Relaxed crystal structures

NiPd3Ge4 (P21/m), relaxed in r2SCAN:
{"group": "P2_1/m", "cell": {"a": 5.67, "b": 3.535, "c": 12.339, "beta": 90.1}, "sites": [["Ni", "2e", 0.0022, 0.25, 0.1502], ["Pd", "2e", 0.0056, 0.25, 0.6585], ["Pd", "2e", 0.5007, 0.25, 0.0929], ["Pd", "2e", 0.5036, 0.25, 0.6002], ["Ge", "2e", 0.1687, 0.25, 0.9583], ["Ge", "2e", 0.187, 0.25, 0.4604], ["Ge", "2e", 0.6905, 0.25, 0.2805], ["Ge", "2e", 0.705, 0.25, 0.7993]]}

NiPdAl3 (P3m1), relaxed in r2SCAN:
{"group": "P3m1", "cell": {"a": 4.111, "c": 5.031}, "sites": [["Al", "1a", 0, 0, 0.005], ["Ni", "1b", "1/3", "2/3", 0.125], ["Al", "1b", "1/3", "2/3", 0.6124], ["Pd", "1c", "2/3", "1/3", 0.8193], ["Al", "1c", "2/3", "1/3", 0.3212]]}

NiPd2Si6 (P-3m1), relaxed in r2SCAN:
{"group": "P-3m1", "cell": {"a": 3.962, "c": 9.932}, "sites": [["Ni", "1a", 0, 0, 0], ["Pd", "2d", "1/3", "2/3", 0.3281], ["Si", "2c", 0, 0, 0.2331], ["Si", "2d", "1/3", "2/3", 0.0744], ["Si", "2d", "1/3", "2/3", 0.5796]]}

NiPd2Si3 (P21/c), relaxed in r2SCAN:
{"group": "P2_1/c", "cell": {"a": 10.137, "b": 5.483, "c": 6.859, "beta": 119.43}, "sites": [["Pd", "4e", 0.1524, 0.0039, 0.1951], ["Pd", "4e", 0.1963, 0.5046, 0.3153], ["Ni", "4e", 0.4805, 0.0045, 0.1938], ["Si", "4e", 0.0568, 0.675, 0.9255], ["Si", "4e", 0.292, 0.1776, 0.5852], ["Si", "4e", 0.4079, 0.6822, 0.9393]]}

Ni3Pd2Si5 (P21/c), relaxed in r2SCAN:
{"group": "P2_1/c", "cell": {"a": 16.43, "b": 5.415, "c": 6.714, "beta": 119.08}, "sites": [["Pd", "4e", 0.0946, 0.005, 0.1936], ["Pd", "4e", 0.1248, 0.506, 0.3152], ["Ni", "4e", 0.3024, 0.0026, 0.1923], ["Ni", "4e", 0.3262, 0.5064, 0.3097], ["Ni", "4e", 0.4887, 0.004, 0.1909], ["Si", "4e", 0.0328, 0.6742, 0.9203], ["Si", "4e", 0.1859, 0.1793, 0.5883], ["Si", "4e", 0.2536, 0.6792, 0.9334], ["Si", "4e", 0.3716, 0.1835, 0.5657], ["Si", "4e", 0.4422, 0.6824, 0.9329]]}

Ni2PdGe2 (P4/nmm), relaxed in r2SCAN:
{"group": "P4/nmm", "origin": 2, "cell": {"a": 3.558, "c": 11.738}, "sites": [["Ni", "4f", 0.75, 0.25, 0.2315], ["Pd", "2c", 0.25, 0.25, 0.4264], ["Ge", "2c", 0.25, 0.25, 0.0989], ["Ge", "2c", 0.25, 0.25, 0.6381]]}

Ni2PdGe2 (Cmcm), relaxed in r2SCAN:
{"group": "Cmcm", "cell": {"a": 3.557, "b": 22.817, "c": 3.593}, "sites": [["Ge", "4c", 0, 0.0446, 0.25], ["Ni", "4c", 0, 0.6114, 0.25], ["Ni", "4c", 0, 0.8866, 0.25], ["Ge", "4c", 0, 0.3208, 0.25], ["Pd", "4c", 0, 0.2121, 0.25]]}

Ni2PdGe2 (I4/mmm), relaxed in r2SCAN:
{"group": "I4/mmm", "cell": {"a": 3.586, "c": 23.436}, "sites": [["Ge", "4e", 0, 0, 0.0528], ["Ni", "8g", 0, 0.5, 0.1162], ["Ge", "4e", 0, 0, 0.3183], ["Pd", "4e", 0, 0, 0.2127]]}

Ni6Pd5Ge6 (I4/mmm), relaxed in r2SCAN:
{"group": "I4/mmm", "cell": {"a": 3.602, "c": 73.197}, "sites": [["Ge", "4e", 0, 0, 0.0169], ["Ni", "8g", 0, 0.5, 0.0372], ["Ge", "4e", 0, 0, 0.442], ["Pd", "4e", 0, 0, 0.0679], ["Pd", "4e", 0, 0, 0.4083], ["Ge", "4e", 0, 0, 0.1016], ["Ni", "8g", 0, 0.5, 0.1224], ["Ge", "4e", 0, 0, 0.3569], ["Pd", "4e", 0, 0, 0.1531], ["Pd", "4e", 0, 0, 0.3232], ["Ge", "4e", 0, 0, 0.1867], ["Ni", "8g", 0, 0.5, 0.2075], ["Ge", "4e", 0, 0, 0.2718], ["Pd", "4e", 0, 0, 0.2381]]}

Ni6Pd5Ge6 (Cmm2), relaxed in r2SCAN:
{"group": "Cmm2", "cell": {"a": 5.069, "b": 15.197, "c": 6.215}, "sites": [["Ni", "8f", 0.2483, 0.0823, 0], ["Ni", "4c", 0.25, 0.25, 0.0052], ["Ge", "2b", 0, 0.5, 0.246], ["Ge", "4e", 0, 0.1633, 0.2477], ["Pd", "4e", 0, 0.3362, 0.3617], ["Pd", "2b", 0, 0.5, 0.6462], ["Pd", "4e", 0, 0.1653, 0.6427], ["Ge", "2a", 0, 0, 0.7436], ["Ge", "4e", 0, 0.3324, 0.7569]]}

Ni6Pd5Ge6 (Amm2), relaxed in r2SCAN:
{"group": "Amm2", "cell": {"a": 7.079, "b": 10.784, "c": 6.167}, "sites": [["Ni", "4c", 0.2613, 0, 0], ["Ni", "8f", 0.2474, 0.1274, 0.3745], ["Pd", "2a", 0, 0, 0.6553], ["Pd", "4d", 0, 0.203, 0.046], ["Pd", "4e", 0.5, 0.2011, 0.0486], ["Ge", "2a", 0, 0, 0.2453], ["Ge", "2b", 0.5, 0, 0.2802], ["Ge", "8f", 0.2568, 0.1625, 0.7482]]}
